Relaxed point defects in Al2Mo3O12 (Pbcn)

Each is one defect in a periodic cell, named by the atoms that it adds and removes. Nearby atoms may have rearranged, and its site needn't be the most stable one. Unless it was free, the lattice is the bulk crystal's, which may come from another functional.

One O vacancy (Al8Mo12O47, charge +2), loosely relaxed in r2SCAN:
67
Lattice="0 9.0476 0 0 0 9.1303 12.541 0 0" pbc="T T T"
O 3.222 2.788 0.054
Al 1.422 2.249 0.228
Al 4.695 6.72 0.245
O 9.303 1.635 0.358
O 12.18 1.662 0.434
O 6.501 6.283 0.547
O 10.756 8.244 0.755
O 7.889 3.806 0.863
Mo 8.029 5.557 1.031
Mo 10.739 0.914 1.089
O 11.681 5.723 1.077
O 6.784 1.419 1.365
O 1.15 3.692 1.408
O 5.015 8.282 1.399
O 1.98 1.19 1.715
O 4.208 5.768 1.809
Mo 0.018 4.745 2.24
Mo 5.935 0.305 2.381
O 8.314 5.994 2.721
O 10.78 1.177 2.849
O 11.434 3.678 3.107
Mo 2.562 0.801 3.304
O 0.904 5.783 3.348
O 7.08 8.416 3.278
O 4.541 1.094 3.501
Mo 4.462 5.398 3.511
O 2.012 8.249 3.702
O 4.382 3.629 3.777
O 6.018 6.051 3.999
Al 10.947 2.322 4.275
Al 7.747 6.814 4.306
O 1.918 1.883 4.42
O 3.252 6.167 4.497
O 9.431 7.557 4.541
O 9.277 2.853 4.63
Al 1.503 6.78 4.828
Al 4.852 2.375 5.016
O 6.542 2.953 5.134
O 12.285 7.407 5.056
O 10.938 0.841 5.381
O 8.136 5.343 5.43
Mo 10.764 8.138 5.549
O 11.816 3.225 5.595
Mo 8.096 3.61 5.682
O 7.133 7.781 5.795
O 5.182 0.83 5.961
O 1.193 5.332 5.966
O 2.124 7.772 6.314
O 3.969 3.14 6.378
Mo 0.052 4.277 6.777
Mo 6.249 8.805 6.908
O 10.453 7.743 7.232
O 8.345 3.201 7.372
O 11.386 5.26 7.595
O 7.355 0.73 7.878
O 0.955 3.316 7.931
O 5.264 7.805 7.944
Mo 1.796 8.084 8.018
Mo 4.362 3.513 8.081
O 1.77 0.779 8.255
O 4.418 5.255 8.286
O 5.944 2.863 8.443
O 0.241 7.393 8.421
Al 11.041 6.743 8.746
Al 7.679 2.29 8.925
O 9.304 6.154 9.116
O 2.99 7.353 9.102

One O vacancy (Al8Mo12O47, charge +1, atomic moments summing to 0.9 μB), loosely relaxed in r2SCAN:
67
Lattice="0 9.0476 0 0 0 9.1303 12.541 0 0" pbc="T T T"
O 9.243 6.227 0.091
O 9.403 1.726 0.231
Al 1.482 2.26 0.261
Al 4.631 6.854 0.414
O 12.267 1.638 0.615
O 7.805 3.855 0.806
O 10.755 8.266 0.774
O 6.446 6.458 0.864
Mo 10.731 0.945 1.093
O 6.91 1.279 1.074
Mo 7.973 5.581 1.13
O 11.685 5.695 1.053
O 1.197 3.689 1.463
O 2.242 1.19 1.681
O 4.038 5.773 1.816
O 4.542 8.412 1.833
Mo 0.004 4.717 2.238
Mo 6.255 0.176 2.267
O 10.587 1.198 2.845
O 8.363 5.806 2.829
Mo 3.11 0.415 2.983
O 11.412 3.637 3.078
O 7.384 8.238 3.172
O 0.822 5.764 3.381
O 5.065 1.045 3.451
Mo 4.405 5.377 3.497
O 2.144 8.116 3.548
O 4.492 3.626 3.662
O 5.947 6.109 3.919
Al 10.808 2.345 4.27
Al 7.678 6.788 4.339
O 2.96 1.534 4.353
O 9.157 2.927 4.557
O 3.18 6 4.584
O 9.409 7.426 4.675
Al 1.498 6.779 4.812
Al 4.64 2.246 4.914
O 12.287 7.493 5.047
O 6.426 2.846 5.241
O 10.787 0.852 5.358
O 7.91 5.326 5.474
O 11.729 3.221 5.589
Mo 10.735 8.144 5.579
Mo 7.955 3.585 5.674
O 6.945 7.779 5.782
O 1.06 5.36 6.014
O 4.992 0.823 6.112
O 4.024 3.345 6.3
O 2.1 7.798 6.269
Mo 12.468 4.28 6.803
Mo 6.18 8.859 6.944
O 8.375 3.253 7.349
O 10.452 7.796 7.279
O 11.245 5.275 7.593
O 7.42 0.832 7.661
O 0.785 3.323 7.996
Mo 4.4 3.659 8.005
Mo 1.747 8.107 7.972
O 1.705 0.801 8.234
O 4.535 5.389 8.337
O 5.356 8.004 8.251
O 5.943 2.915 8.359
O 0.21 7.376 8.389
Al 7.691 2.316 8.839
Al 10.991 6.758 8.777
O 3.183 2.914 9.026
O 2.941 7.392 9.049

One Al vacancy (Al7Mo12O48, charge -3), loosely relaxed in r2SCAN:
67
Lattice="0 9.0476 0 0 0 9.1303 12.541 0 0" pbc="T T T"
O 9.432 1.597 0.085
O 9.358 6.062 0.066
Al 4.775 6.802 0.289
O 6.595 6.206 0.683
O 12.156 1.423 0.76
O 7.981 3.689 0.881
O 11.862 5.631 0.901
O 10.683 8.081 0.947
O 7.014 1.173 1.038
Mo 8.112 5.433 1.109
Mo 10.642 0.811 1.153
O 5.082 8.172 1.598
O 4.211 5.677 1.679
O 2.289 1.032 1.858
O 1.443 3.96 1.988
Mo 6.284 0.192 2.298
Mo -0.001 4.779 2.322
O 8.426 5.763 2.822
O 10.285 1.184 2.861
O 11.308 3.654 2.976
O 7.52 8.236 3.069
Mo 4.454 5.389 3.395
Mo 1.832 0.878 3.471
O 5.523 1.191 3.518
O 4.633 3.659 3.648
O 0.416 5.958 3.581
O 0.218 1.562 3.839
O 1.779 8.178 3.79
O 5.967 6.18 3.874
Al 11.067 2.25 4.181
O 3.101 6 4.315
Al 7.771 6.78 4.262
O 3.086 1.63 4.505
O 9.292 2.926 4.572
O 9.476 7.369 4.733
Al 4.74 2.259 4.893
Al 1.438 6.756 4.904
O 6.554 2.841 5.278
O 10.663 0.842 5.428
O 7.956 5.329 5.42
O 12.292 7.577 5.449
O 11.654 3.272 5.602
O 7.032 7.808 5.648
Mo 8.099 3.585 5.66
Mo 10.68 8.172 5.77
O 1.19 5.278 6.004
O 5.07 0.813 6.089
O 4.136 3.322 6.267
O 2.281 7.602 6.322
Mo 12.415 4.364 6.789
Mo 6.294 8.861 6.849
O 8.514 3.287 7.349
O 11.212 5.547 7.405
O 7.546 0.833 7.537
O 10.294 7.959 7.477
O 1.928 0.752 7.951
Mo 4.548 3.679 7.975
Mo 1.874 8.117 7.98
O 0.511 3.496 8.082
O 5.548 7.936 8.131
O 4.684 5.454 8.172
O 6.113 2.902 8.359
O 0.239 7.54 8.424
Al 7.798 2.257 8.794
Al 11.108 6.792 8.805
O 3.397 3.081 9.036
O 3.11 7.449 9.101

One Al vacancy (Al7Mo12O48, charge -2, atomic moments summing to 0.8 μB), loosely relaxed in r2SCAN:
67
Lattice="0 9.0476 0 0 0 9.1303 12.541 0 0" pbc="T T T"
O 9.419 1.579 0.082
O 9.372 6.052 0.08
Al 4.795 6.798 0.292
O 12.139 1.462 0.734
O 6.596 6.199 0.675
O 7.984 3.683 0.89
O 11.883 5.607 0.899
O 10.721 8.086 0.947
O 7.009 1.174 1.04
Mo 10.638 0.818 1.145
Mo 8.11 5.426 1.114
O 5.076 8.174 1.588
O 4.204 5.681 1.675
O 2.238 1.017 1.816
O 1.433 3.889 1.997
Mo 6.278 0.194 2.298
Mo 0.012 4.751 2.317
O 8.423 5.761 2.824
O 10.3 1.201 2.857
O 11.319 3.668 3.02
O 7.518 8.242 3.071
Mo 4.459 5.4 3.391
Mo 1.822 0.922 3.463
O 5.506 1.198 3.509
O 0.455 5.96 3.55
O 4.631 3.673 3.65
O 0.213 1.583 3.834
O 1.797 8.221 3.829
O 5.968 6.189 3.867
Al 11.037 2.246 4.208
O 3.101 6.025 4.305
Al 7.767 6.787 4.261
O 3.071 1.679 4.47
O 9.308 2.934 4.605
O 9.487 7.37 4.727
Al 4.76 2.271 4.889
Al 1.446 6.754 4.874
O 6.554 2.846 5.284
O 10.684 0.837 5.434
O 7.958 5.338 5.427
O 12.305 7.559 5.434
O 11.695 3.26 5.622
O 7.037 7.817 5.65
Mo 8.093 3.596 5.676
Mo 10.691 8.161 5.76
O 1.204 5.293 5.983
O 5.046 0.806 6.068
O 4.126 3.318 6.267
O 2.274 7.567 6.326
Mo 12.444 4.353 6.806
Mo 6.277 8.864 6.84
O 8.499 3.3 7.366
O 11.243 5.514 7.433
O 7.518 0.844 7.536
O 10.321 7.925 7.468
O 1.913 0.743 7.918
Mo 4.528 3.681 7.977
Mo 1.867 8.094 8.003
O 0.588 3.497 8.084
O 5.519 7.936 8.116
O 4.643 5.458 8.175
O 6.09 2.912 8.373
O 0.249 7.518 8.441
Al 7.776 2.258 8.799
Al 11.087 6.78 8.821
O 3.368 3.069 9.026
O 3.095 7.451 9.114

One Mo vacancy (Al8Mo11O48, charge -6), loosely relaxed in r2SCAN:
67
Lattice="0 9.0476 0 0 0 9.1303 12.541 0 0" pbc="T T T"
O 9.346 1.462 0.109
O 9.424 6.082 0.181
O 2.269 0.649 0.383
Al 4.603 6.813 0.482
O 12.123 1.476 0.565
O 6.675 6.104 0.829
O 8.059 3.664 0.953
O 11.941 5.289 0.998
O 10.748 8.021 1.013
Mo 10.644 0.751 1.082
O 1.32 3.308 1.109
O 7.02 1.316 1.335
Mo 8.209 5.402 1.259
O 5.171 8.206 1.566
O 4.108 5.82 1.949
Mo 0.096 4.047 2.27
Mo 6.27 0.197 2.462
O 10.292 1.169 2.742
O 10.743 3.847 2.722
O 8.441 5.812 2.966
O 7.594 8.311 3.178
O 0.088 2.493 3.334
O 0.869 5.132 3.336
O 5.046 3.788 3.624
Mo 4.547 5.493 3.638
O 5.378 1.073 3.684
O 2.205 7.75 3.672
Al 10.972 2.525 3.957
O 6.035 6.415 3.999
Al 7.82 6.862 4.405
O 9.221 2.843 4.641
O 9.518 7.475 4.849
O 3.043 2.275 4.88
Al 4.689 2.39 4.864
O 3.386 5.793 4.883
Al 1.773 7.028 5.099
O 10.955 1.018 5.174
O 6.631 2.607 5.291
O 12.403 7.58 5.31
O 11.46 3.686 5.437
O 7.903 5.287 5.492
Mo 8.045 3.522 5.723
Mo 10.87 8.363 5.672
O 7.074 7.922 5.762
O 1.151 5.476 6.04
O 4.756 3.778 6.273
O 5.005 0.873 6.376
O 2.335 7.824 6.626
Mo 12.368 4.524 6.678
Mo 6.183 8.811 7.009
O 8.372 3.185 7.444
O 10.543 8.312 7.37
O 11.225 5.627 7.498
O 0.941 0.839 7.561
O 0.414 3.367 7.833
O 7.373 0.735 7.872
Mo 4.522 3.646 7.986
O 5.466 7.685 8.153
O 3 2.838 8.269
Mo 1.741 8.366 8.26
O 4.533 5.292 8.589
O 5.955 2.802 8.654
O 0.279 7.405 8.668
Al 1.346 2.071 8.9
Al 7.696 2.227 8.958
Al 11.294 6.547 9.126
O 3.021 7.354 9.122

One Mo vacancy (Al8Mo11O48, charge -4), loosely relaxed in r2SCAN:
67
Lattice="0 9.0476 0 0 0 9.1303 12.541 0 0" pbc="T T T"
O 9.261 6.269 0.007
O 9.402 1.751 0.302
Al 4.766 6.808 0.331
Al 1.493 2.05 0.397
O 12.271 1.556 0.525
O 6.536 6.26 0.744
O 7.906 3.814 0.792
O 10.692 8.48 0.827
O 6.973 1.26 1.05
Mo 8.11 5.538 1.088
O 11.599 5.864 1.155
O 2.037 0.527 1.397
Mo 10.746 1.206 1.394
O 5.047 8.268 1.534
O 4.106 5.81 1.763
O 1.654 2.747 2.085
Mo 6.272 0.236 2.283
O 10.892 2.752 2.473
O 8.438 5.807 2.805
O 7.5 8.267 3.026
O 10.496 0.532 3.165
Mo 1.795 1.203 3.167
O 0.943 5.865 3.402
O 5.564 1.25 3.522
Mo 4.435 5.537 3.478
O 1.858 8.476 3.736
O 4.642 3.812 3.771
O 6.007 6.264 3.823
O 0.267 1.549 4.03
Al 11.043 2.052 4.161
Al 7.779 6.809 4.235
O 3.135 1.756 4.263
O 9.269 2.864 4.588
O 3.282 6.263 4.559
Al 1.444 6.983 4.696
O 9.389 7.422 4.769
Al 4.717 2.286 4.863
O 12.257 7.612 5.177
O 6.52 2.843 5.315
O 7.935 5.318 5.385
O 11.681 3.367 5.599
Mo 8.086 3.573 5.649
O 6.995 7.858 5.62
O 10.661 0.945 5.683
Mo 10.7 8.228 5.664
O 1.135 5.378 6.005
O 5.022 0.827 6.103
O 4.084 3.282 6.341
O 2.069 7.785 6.35
Mo 0.001 4.319 6.843
Mo 6.271 8.875 6.848
O 10.479 7.789 7.348
O 8.46 3.278 7.352
O 7.515 0.826 7.599
O 11.406 5.379 7.674
O 1.876 0.946 8.007
Mo 4.456 3.573 8.046
Mo 1.845 8.228 8.033
O 0.863 3.373 8.091
O 5.551 7.849 8.071
O 4.602 5.316 8.315
O 6.025 2.848 8.379
O 0.29 7.605 8.519
Al 7.823 2.288 8.833
O 3.159 7.429 8.927
Al 11.102 6.984 9
O 3.276 2.856 9.103

One Mo vacancy (Al8Mo11O48, charge -2), loosely relaxed in r2SCAN:
67
Lattice="0 9.0476 0 0 0 9.1303 12.541 0 0" pbc="T T T"
O 12.026 2.057 0.086
O 9.363 1.603 0.175
O 3.029 7.281 0.166
Al 1.289 2.384 0.34
O 3.197 2.687 0.267
Al 4.728 6.603 0.347
O 6.544 6.108 0.557
O 10.904 8.443 0.748
O 8.02 3.756 0.85
Mo 8.122 5.497 1.017
Mo 10.834 1.148 1.094
O 1.167 4.141 1.242
O 11.592 5.967 1.172
O 6.934 1.292 1.303
O 5.123 8.115 1.446
O 4.297 5.527 1.879
O 1.215 1.627 2.018
Mo 0.132 5.101 2.256
Mo 6.092 0.185 2.384
O 12.374 1.457 2.5
O 10.128 1.583 2.721
O 8.413 5.887 2.714
O 11.639 4.005 3.196
O 1.104 6.221 3.239
O 7.256 8.227 3.258
O 5.051 1.082 3.481
Mo 4.502 5.203 3.612
Al 11.174 2.381 4.025
O 4.2 3.48 4.015
O 6.1 5.828 4.02
O 2.534 8.661 4.106
Al 7.82 6.747 4.31
O 3.372 6.169 4.521
O 9.578 7.465 4.549
O 9.62 3.022 4.808
Al 1.775 7.149 4.818
O 2.569 0.86 4.941
Al 4.095 1.793 4.916
O 6.802 2.926 5.021
O 11.004 0.852 5.14
O 12.471 7.562 5.092
O 12.116 3.157 5.546
O 8.207 5.375 5.469
Mo 10.889 8.19 5.5
Mo 8.219 3.606 5.694
O 1.218 5.444 5.823
O 7.162 7.713 5.781
O 5.156 0.687 6.032
O 3.871 2.846 6.52
O 2.276 7.711 6.558
Mo 0.211 4.328 6.714
Mo 6.239 8.684 6.919
O 10.585 7.88 7.222
O 8.265 3.16 7.422
O 11.506 5.284 7.566
O 7.333 0.636 7.869
O 1.244 3.463 7.871
O 5.296 7.629 7.975
Mo 4.277 3.356 8.177
Mo 1.872 8.081 8.217
O 4.353 5.125 8.343
O 1.75 0.766 8.499
O 5.889 2.772 8.545
O 0.314 7.345 8.497
Al 11.071 6.901 8.77
Al 7.698 2.194 8.919
O 9.337 6.232 9.079

One Mo vacancy (Al8Mo11O48, charge -5, atomic moments summing to 0.8 μB), loosely relaxed in r2SCAN:
67
Lattice="0 9.0476 0 0 0 9.1303 12.541 0 0" pbc="T T T"
Al 11.287 6.576 0.021
O 9.354 1.466 0.08
O 9.411 6.117 0.204
Al 4.636 6.793 0.433
O 2.205 0.619 0.47
O 12.124 1.524 0.579
O 6.63 6.087 0.779
O 8.067 3.669 0.92
O 11.961 5.342 1.049
O 10.757 8.058 1.028
Mo 10.647 0.787 1.083
O 1.324 3.365 1.164
Mo 8.175 5.406 1.232
O 7.049 1.323 1.328
O 5.208 8.208 1.501
O 4.117 5.854 1.948
Mo 0.139 4.14 2.33
Mo 6.29 0.184 2.424
O 10.304 1.243 2.732
O 10.795 3.923 2.789
O 8.395 5.776 2.948
O 7.59 8.275 3.148
O 0.134 2.572 3.377
O 0.937 5.266 3.372
O 5.386 1.039 3.648
O 4.921 3.735 3.62
Mo 4.525 5.457 3.621
O 2.274 7.897 3.75
Al 11.007 2.563 3.985
O 6.016 6.351 4.001
Al 7.833 6.842 4.384
O 9.244 2.856 4.662
O 3.016 2.047 4.814
O 3.329 5.809 4.833
O 9.533 7.469 4.81
Al 4.686 2.291 4.875
O 10.979 0.994 5.144
Al 1.75 6.989 5.137
O 6.615 2.645 5.232
O 12.42 7.546 5.255
O 11.478 3.661 5.499
O 7.91 5.295 5.498
Mo 10.891 8.345 5.634
Mo 8.037 3.529 5.707
O 7.094 7.919 5.729
O 1.154 5.463 6.093
O 4.636 3.682 6.239
O 5.03 0.875 6.31
O 2.31 7.832 6.629
Mo 12.365 4.522 6.738
Mo 6.193 8.799 6.97
O 10.566 8.301 7.329
O 8.343 3.173 7.422
O 11.207 5.623 7.539
O 0.986 0.869 7.591
O 7.356 0.713 7.873
O 0.434 3.391 7.898
Mo 4.493 3.603 7.974
O 5.452 7.656 8.077
Mo 1.741 8.373 8.288
O 3.011 2.782 8.358
O 5.948 2.798 8.627
O 4.495 5.255 8.555
O 0.276 7.42 8.678
Al 7.701 2.223 8.94
Al 1.319 2.076 8.984
O 3.043 7.362 9.117

One Mo vacancy (Al8Mo11O48, charge -3, atomic moments summing to 2.4 μB), loosely relaxed in r2SCAN:
67
Lattice="0 9.0476 0 0 0 9.1303 12.541 0 0" pbc="T T T"
O 9.442 1.72 0.319
Al 1.475 2.133 0.301
Al 4.727 6.826 0.34
O 12.362 1.411 0.569
O 6.489 6.248 0.745
O 7.95 3.828 0.766
O 10.694 8.417 0.836
O 11.607 5.812 0.97
O 6.982 1.284 1.083
Mo 8.086 5.563 1.053
Mo 10.785 1.141 1.393
O 2.349 0.832 1.546
O 5.021 8.283 1.527
O 4.078 5.821 1.78
O 1.608 2.692 2.087
Mo 6.229 0.262 2.289
O 10.962 2.694 2.452
O 8.449 5.859 2.758
O 7.431 8.292 3.069
O 10.59 0.481 3.18
Mo 1.808 1.133 3.344
O 5.472 1.272 3.506
Mo 4.436 5.525 3.487
O 0.994 5.73 3.503
O 1.784 8.409 3.672
O 4.543 3.787 3.777
O 6.036 6.184 3.819
O 0.299 1.598 4.131
Al 11.021 2.039 4.152
Al 7.78 6.806 4.228
O 3.083 1.711 4.434
O 9.281 2.843 4.546
O 3.338 6.319 4.579
O 9.399 7.445 4.717
Al 1.464 6.904 4.764
Al 4.742 2.301 4.894
O 12.284 7.607 5.184
O 6.529 2.877 5.278
O 8.001 5.309 5.369
O 11.67 3.402 5.591
Mo 8.113 3.565 5.627
Mo 10.706 8.243 5.609
O 10.68 0.962 5.677
O 7.001 7.82 5.654
O 1.146 5.389 6.032
O 5.065 0.844 6.099
O 2.142 7.818 6.281
O 4.11 3.307 6.353
Mo 12.515 4.332 6.836
Mo 6.271 8.858 6.866
O 8.471 3.235 7.327
O 10.439 7.803 7.286
O 7.503 0.806 7.642
O 11.361 5.382 7.628
Mo 1.832 8.202 7.964
O 1.908 0.913 8.071
O 0.799 3.355 8.104
Mo 4.462 3.616 8.055
O 5.476 7.87 8.075
O 4.573 5.362 8.298
O 6.02 2.882 8.413
O 0.252 7.627 8.4
Al 7.846 2.282 8.85
Al 11.018 6.99 8.899
O 3.062 7.431 8.99
O 3.219 2.948 9.083
O 9.178 6.326 9.062

One Mo vacancy (Al8Mo11O48, charge -1, atomic moments summing to 0.8 μB), loosely relaxed in r2SCAN:
67
Lattice="0 9.0476 0 0 0 9.1303 12.541 0 0" pbc="T T T"
O 12.047 2.025 0.105
O 3.034 7.265 0.127
O 9.397 1.597 0.155
O 3.194 2.69 0.235
Al 4.746 6.621 0.35
Al 1.3 2.352 0.377
O 6.546 6.109 0.598
O 10.905 8.411 0.748
O 8.035 3.746 0.854
Mo 8.132 5.488 1.028
Mo 10.845 1.117 1.099
O 11.623 5.914 1.12
O 6.972 1.26 1.26
O 1.178 4.086 1.29
O 5.104 8.128 1.482
O 4.249 5.559 1.865
O 1.229 1.544 2.049
Mo 0.112 5.064 2.258
Mo 6.129 0.193 2.37
O 12.41 1.406 2.536
O 10.127 1.556 2.709
O 8.437 5.871 2.726
O 11.583 3.992 3.178
O 7.293 8.236 3.241
O 1.059 6.213 3.257
O 5.133 1.156 3.474
Mo 4.466 5.285 3.595
Al 11.09 2.384 4.039
O 4.175 3.567 4.017
O 6.072 5.87 3.971
O 2.636 8.804 4.173
Al 7.83 6.749 4.289
O 3.355 6.311 4.495
O 9.587 7.433 4.562
O 9.507 2.996 4.757
O 2.679 0.909 4.883
Al 4.347 1.937 4.933
Al 1.687 7.019 4.885
O 12.489 7.625 5.097
O 10.921 0.861 5.157
O 6.652 2.907 5.163
O 8.138 5.352 5.449
O 12.058 3.144 5.54
Mo 10.872 8.196 5.506
Mo 8.144 3.594 5.701
O 1.205 5.411 5.843
O 7.164 7.709 5.765
O 5.122 0.651 6.029
O 3.913 2.87 6.509
O 2.281 7.749 6.509
Mo 0.165 4.293 6.725
Mo 6.257 8.68 6.911
O 10.573 7.867 7.22
O 8.308 3.188 7.423
O 11.468 5.27 7.547
O 7.362 0.66 7.81
O 1.18 3.424 7.881
O 5.34 7.637 7.997
Mo 4.308 3.364 8.183
Mo 1.871 8.068 8.194
O 4.374 5.127 8.359
O 1.763 0.744 8.519
O 5.914 2.766 8.549
O 0.314 7.323 8.451
Al 11.062 6.885 8.759
Al 7.738 2.195 8.908
O 9.336 6.227 9.084

One interstitial O atom (Al8Mo12O49, charge -2), loosely relaxed in r2SCAN:
69
Lattice="0 9.0476 0 0 0 9.1303 12.541 0 0" pbc="T T T"
O 9.512 1.553 0.028
Al 1.503 2.216 0.308
O 9.231 6.087 0.264
Al 4.79 6.844 0.283
O 6.574 6.386 0.399
O 12.284 1.588 0.695
O 8.194 3.684 0.807
O 10.813 8.186 0.861
Mo 10.725 0.875 1.095
O 7.129 1.3 1.13
O 11.762 5.695 1.07
Mo 7.807 5.379 1.256
O 5.09 8.362 1.419
O 1.196 3.657 1.504
O 4.103 5.934 1.713
O 2.158 1.194 1.756
Mo 6.27 0.294 2.278
Mo 0 4.695 2.279
O 6.272 4.718 2.277
O 10.393 1.19 2.803
O 8.443 5.936 2.845
O 11.343 3.657 3.051
O 7.44 8.357 3.146
Mo 4.732 5.38 3.305
O 5.42 1.315 3.419
Mo 1.822 0.876 3.462
O 0.783 5.69 3.489
O 1.726 8.186 3.695
O 4.345 3.687 3.751
O 0.267 1.595 3.862
Al 11.045 2.215 4.25
O 5.972 6.371 4.168
O 3.311 6.093 4.293
Al 7.755 6.84 4.278
O 3.037 1.547 4.53
O 9.339 2.848 4.623
O 9.533 7.447 4.633
Al 4.751 2.315 4.844
Al 1.684 6.673 4.822
O 6.519 2.984 5.216
O 12.305 7.354 5.28
O 8.122 5.355 5.434
O 10.854 0.791 5.455
O 11.761 3.281 5.636
Mo 8.104 3.613 5.631
Mo 10.766 8.082 5.693
O 7.256 7.884 5.775
O 5.16 0.845 5.956
O 1.242 5.276 6.071
O 2.184 7.731 6.304
O 4.115 3.234 6.371
Mo 0.003 4.288 6.844
Mo 6.275 8.863 6.844
O 8.43 3.237 7.318
O 10.358 7.728 7.382
O 11.308 5.276 7.62
O 7.398 0.845 7.722
O 5.289 7.898 7.921
O 0.783 3.277 8.05
Mo 1.78 8.082 7.994
Mo 4.444 3.615 8.057
O 1.702 0.792 8.235
O 4.438 5.356 8.252
O 0.238 7.361 8.407
O 6.023 2.973 8.471
Al 7.797 2.312 8.843
Al 10.854 6.671 8.866
O 3.206 2.857 9.067
O 3.011 7.438 9.052

One interstitial O atom (Al8Mo12O49, charge -1, atomic moments summing to 0.8 μB), loosely relaxed in r2SCAN:
69
Lattice="0 9.0476 0 0 0 9.1303 12.541 0 0" pbc="T T T"
O 9.509 1.582 0.027
O 9.31 6.162 0.225
Al 1.503 2.237 0.319
Al 4.781 6.805 0.266
O 6.579 6.277 0.35
O 12.287 1.624 0.686
O 8.2 3.733 0.743
O 10.83 8.218 0.844
Mo 10.732 0.906 1.086
Mo 7.94 5.438 1.142
O 11.776 5.722 1.067
O 7.15 1.296 1.153
O 5.13 8.299 1.418
O 1.207 3.683 1.514
O 4.164 5.84 1.727
O 2.152 1.21 1.767
Mo 6.271 0.279 2.279
Mo 0.001 4.715 2.279
O 6.262 4.684 2.269
O 10.397 1.208 2.792
O 8.379 5.84 2.829
O 11.332 3.684 3.041
O 7.406 8.297 3.146
O 5.398 1.308 3.399
Mo 4.604 5.437 3.415
Mo 1.814 0.906 3.472
O 0.771 5.715 3.494
O 1.709 8.217 3.711
O 4.339 3.735 3.819
O 0.262 1.63 3.87
Al 11.044 2.237 4.239
O 5.968 6.265 4.213
O 3.237 6.168 4.33
Al 7.764 6.802 4.292
O 3.038 1.577 4.532
O 9.33 2.844 4.602
O 9.528 7.422 4.591
Al 4.752 2.287 4.859
Al 1.569 6.735 4.857
O 6.517 2.967 5.19
O 12.299 7.379 5.279
O 10.822 0.794 5.426
O 8.138 5.338 5.436
O 11.745 3.291 5.641
Mo 8.101 3.591 5.621
Mo 10.741 8.092 5.664
O 7.252 7.849 5.77
O 5.162 0.808 5.946
O 1.229 5.296 6.069
O 2.185 7.753 6.328
O 4.123 3.197 6.387
Mo 0.005 4.29 6.844
Mo 6.274 8.831 6.844
O 8.42 3.202 7.305
O 10.359 7.749 7.357
O 11.326 5.296 7.623
O 7.389 0.81 7.733
O 5.293 7.859 7.924
O 0.802 3.286 8.044
Mo 1.805 8.094 8.022
Mo 4.445 3.592 8.07
O 4.417 5.339 8.25
O 1.733 0.796 8.262
O 0.245 7.387 8.408
O 6.026 2.959 8.499
Al 7.793 2.286 8.83
Al 10.977 6.735 8.83
O 3.214 2.853 9.091
O 3.016 7.417 9.094

One interstitial Al atom (Al9Mo12O48, charge +3), loosely relaxed in r2SCAN:
69
Lattice="0 9.0476 0 0 0 9.1303 12.541 0 0" pbc="T T T"
O 3.223 2.969 0.006
O 3.069 7.394 -0.001
Al 1.558 2.227 0.23
Al 4.791 6.826 0.295
O 6.606 6.126 0.522
O 12.413 1.392 0.598
O 10.75 8.141 0.778
Mo 10.829 0.808 0.92
O 11.708 5.75 1.045
O 8.436 3.725 1.058
Mo 8.156 5.581 1.055
O 5.42 8.442 1.302
O 0.973 3.64 1.414
O 7.666 1.553 1.619
O 2.196 1.281 1.779
O 4.35 5.886 1.829
Mo 12.344 4.654 2.219
Mo 6.397 0.382 2.361
Al 9.084 2.662 2.379
O 10.268 1.245 2.618
O 10.875 3.601 2.737
O 8.368 6.023 2.723
O 7.333 8.358 3.343
Mo 1.79 0.942 3.449
O 5.396 1.326 3.416
Mo 4.478 5.488 3.541
O 0.587 5.578 3.478
O 0.226 1.757 3.741
O 1.615 8.253 3.675
O 4.451 3.744 3.791
O 6.015 6.158 4.111
Al 11.066 2.228 4.197
O 9.063 2.756 4.202
O 3.118 6.186 4.387
Al 7.74 6.83 4.384
O 3.01 1.58 4.553
O 9.495 7.377 4.6
Al 1.429 6.756 4.837
Al 4.681 2.265 4.923
O 6.496 3.02 5.234
O 12.255 7.412 5.218
O 10.711 0.832 5.298
O 8.149 5.264 5.374
O 11.513 3.403 5.501
Mo 8.082 3.547 5.595
Mo 10.715 8.129 5.608
O 7.276 7.783 5.9
O 5.271 0.815 5.991
O 1.143 5.255 5.997
O 2.146 7.704 6.328
O 4.24 3.192 6.48
Mo 12.488 4.235 6.757
Mo 6.31 8.813 6.942
O 8.414 3.156 7.283
O 10.42 7.837 7.317
O 11.371 5.299 7.602
O 0.742 3.17 7.911
O 5.322 7.787 7.938
O 7.363 0.724 8.014
Mo 1.88 8.09 8.024
O 1.911 0.793 8.226
Mo 4.543 3.59 8.167
O 4.549 5.325 8.319
O 0.289 7.455 8.441
Al 11.123 6.766 8.689
O 6.126 2.97 8.76
Al 7.834 2.274 8.863
O 9.646 1.701 9.098
O 9.349 6.225 9.115
